Relaxed structures: In0.0625Ga0.9375As0.5625Sb0.4375/AlAs on In0.4375Ga0.5625As(001)

Each layer is strained to the substrate's lattice, and an alloy is one quasirandom cell.

Bulk In0.0625Ga0.9375As0.5625Sb0.4375, strained in its (001) plane (9 As, 15 Ga, 1 In and 7 Sb atoms), relaxed in r2SCAN+rVV10:
32
Lattice="8.2604 0 0 0 8.2604 0 0 0 11.8181" pbc="T T T"
Ga 4.212 4.02 0.708
Ga 4.136 0.095 0.843
Ga 8.148 4.127 0.809
In 0.006 8.259 0.972
Sb 2.084 4.107 2.251
As 6.147 4.096 2.26
As 2.202 0.038 2.359
As 6.067 0.028 2.351
Ga 6.079 6.194 3.646
Ga 6.168 2.057 3.74
Ga 2.193 6.281 3.722
Ga 2.086 1.993 3.814
As 8.245 2.007 5.142
Sb 8.251 6.229 5.148
As 4.142 2.041 5.17
As 4.152 6.229 5.168
Ga 4.134 4.132 6.448
Ga -0.001 4.008 6.544
Ga 4.143 0.012 6.619
Ga 8.249 0.099 6.713
As 2.098 0.042 8.073
As 6.163 0.044 8.063
Sb 2.111 4.102 8.054
Sb 6.153 4.1 8.062
Ga 2.086 6.286 9.493
Ga 6.176 6.307 9.469
Ga 2.19 1.989 9.604
Ga 6.076 1.964 9.586
Sb 8.249 2.085 11.028
Sb 8.244 6.173 11.022
As 4.149 2.004 11.108
Sb 4.147 6.239 11.098

A superlattice of the two layers (24 Al, 39 As, 22 Ga, 2 In and 9 Sb atoms), relaxed in r2SCAN:
96
Lattice="8.2604 0 0 0 8.2604 0 0 0 34.2007" pbc="T T T"
Ga 4.137 0.024 0.818
Ga 4.207 4.105 0.769
Ga 8.159 4.131 0.792
In 8.256 8.255 0.839
As 2.171 0.022 2.299
As 6.089 0.01 2.301
Sb 2.068 4.123 2.272
As 6.17 4.114 2.267
Ga 6.1 6.204 3.646
Ga 6.17 2.046 3.706
Ga 2.17 6.301 3.719
Ga 2.083 1.975 3.78
As 4.142 2.031 5.143
As 8.245 2 5.125
As 4.15 6.238 5.148
Sb 8.25 6.237 5.167
Ga 4.132 4.131 6.431
Ga 0 4.002 6.537
Ga 4.143 0.013 6.614
Ga 8.248 0.107 6.717
As 2.099 0.048 8.076
As 6.161 0.048 8.065
Sb 2.112 4.103 8.054
Sb 6.151 4.099 8.057
Ga 2.085 6.292 9.499
Ga 6.178 6.31 9.473
Ga 2.19 1.991 9.613
Ga 6.078 1.964 9.592
Sb 8.248 2.077 11.047
Sb 8.244 6.183 11.037
As 4.15 1.999 11.114
Sb 4.148 6.248 11.109
Ga 4.212 4.017 12.521
Ga 8.148 4.128 12.635
Ga 4.137 0.101 12.691
In 0.01 8.259 12.835
Sb 2.093 4.103 14.066
As 6.139 4.094 14.074
As 2.212 0.043 14.231
As 6.061 0.031 14.217
Ga 6.064 6.168 15.484
Ga 6.16 2.085 15.593
Ga 2.217 6.255 15.562
Ga 2.091 2.023 15.673
Sb 8.251 6.2 16.945
As 8.24 2.056 17
As 4.147 2.079 17.056
As 4.16 6.182 17.05
Al 4.154 0.006 18.413
Al 4.135 4.125 18.432
Al 8.238 0.086 18.467
Al 0 4.039 18.453
As 2.079 0.013 19.797
As 6.182 0.014 19.839
As 2.073 4.114 19.815
As 6.192 4.115 19.823
Al 2.083 2.06 21.202
Al 6.181 2.068 21.218
Al 2.063 6.197 21.174
Al 6.2 6.191 21.189
As 0.005 2.064 22.566
As 4.128 2.065 22.597
As 0.005 6.194 22.561
As 4.128 6.192 22.559
Al 0.003 4.13 23.943
Al 0.002 8.258 23.94
Al 4.129 4.136 23.954
Al 4.13 8.251 23.951
As 2.062 4.131 25.325
As 6.199 4.131 25.325
As 2.061 8.256 25.32
As 6.2 8.256 25.32
Al 2.062 2.062 26.695
Al 6.199 2.06 26.7
Al 2.061 6.196 26.699
Al 6.2 6.197 26.703
As 0.003 2.062 28.083
As 4.126 2.055 28.067
As 0.003 6.195 28.081
As 4.127 6.202 28.068
Al 4.128 4.128 29.426
Al 0 4.131 29.459
Al 0.007 8.256 29.461
Al 4.12 8.259 29.458
As 2.083 4.132 30.817
As 6.175 4.132 30.809
As 6.193 8.256 30.818
As 2.062 8.256 30.863
Al 2.07 2.087 32.214
Al 6.186 2.065 32.177
Al 2.081 6.171 32.227
Al 6.172 6.193 32.191
As 8.239 2.147 33.535
As 8.237 6.109 33.532
As 4.147 2.053 33.579
As 4.145 6.204 33.62
